Sc2CrN2O2 (P-6m2)

This crystal was modelled from Y2MoN2O2 (P-6m2; itself a randomly generated crystal) by replacing Y by Sc, then replacing Mo by Cr.

PBEsol: plane-wave DFT (VASP), gave the structure
HSE06: hybrid DFT (VASP), at the PBEsol geometry
MACE-MPA-0: machine-learned potential, relaxed for itself

Computing times, on virtual CPUs of a shared Intel Xeon server
Method | k-points | One run
PBEsol (VASP) | 13×13×4 | 4.7 min on 1 CPU
LAK (VASP) | 13×13×4 | 7.4 min on 2 CPUs
HSE06 (VASP) | 7×7×2 | 16 min on 16 CPUs
MACE-MPA-0 | n/a | under 1 s on 1 CPU
One run is the wall time to compute the 7-atom cell from scratch, at fixed geometry with those k-points, plus any analysis of its bands, orbitals and charges, which differs between methods.

A machine-learned potential finds that this structure, once disturbed, distorts and gains at least 169 meV per atom. The density of states is a broadened average over interpolated bands, and can be 20% or more from the value at the Fermi level itself. Bulk Sc2CrN2O2 was computed with parallel spins. At its relaxed geometry under PBEsol, the lower of two antiparallel starts ends within 15 meV per magnetic atom, so the true order is left open.

Hexagonal, P-6m2 (No. 187), with a = 3.113 Å, c = 9.089 Å
N 1e (2/3, 1/3, 0), 1d (1/3, 2/3, 1/2)
O 2i (2/3, 1/3, 0.280)
Sc 2g (0, 0, 0.157)
Cr 1f (2/3, 1/3, 1/2)

At 0 K, MACE-MPA-0 finds it unstable, with imaginary vibration at the zone centre (down to 156i cm⁻¹).

Formation energy (eV/atom): PBEsol gives −1.965
Spin moment per atom (μB): PBEsol gives 0.19, HSE06 gives 0.25
Volume per atom (Å³): PBEsol gives 10.89, MACE-MPA-0 gives 11.87
Density of states at E_F (states/eV per atom): PBEsol gives 0.16

It has no band gap in PBEsol, and the states at the Fermi level are mainly Cr d.